Relaxed surfaces of SnF2Cl2 (I4/mmm)

Miller indices refer to the conventional cell with roughly a = 4.1 Å, c = 13.6 Å. A slab's termination, or an adsorbate's site, needn't be the most stable one. Unless it was free, the lattice is the bulk crystal's, which may come from another functional.

A (001) slab (4 Cl, 4 F and 2 Sn atoms), relaxed in r2SCAN+rVV10:
10
Lattice="4.1423 0 0 0 4.1423 0 0 0 25.7335" pbc="T T F"
Cl 0 0 7.131
Sn 0 0 9.415
F 2.071 0 9.417
F 0 2.071 9.417
Cl 0 0 11.7
Cl 2.071 2.071 14.033
F 2.071 0 16.316
F 0 2.071 16.316
Sn 2.071 2.071 16.318
Cl 2.071 2.071 18.602

A (001) slab (6 Cl, 6 F and 3 Sn atoms), relaxed in r2SCAN+rVV10 with the first 5 atoms held:
15
Lattice="4.1423 0 0 0 4.1423 0 0 0 32.6173" pbc="T T F"
Cl 2.071 2.071 14.024
F 2.071 0 16.309
F 0 2.071 16.309
Sn 2.071 2.071 16.309
Cl 2.071 2.071 18.594
Cl 0 0 7.131
Sn 0 0 9.415
F 2.071 0 9.417
F 0 2.071 9.417
Cl 0 0 11.7
Cl 0 0 20.917
Sn 0 0 23.202
F 2.071 0 23.2
F 0 2.071 23.2
Cl 0 0 25.486
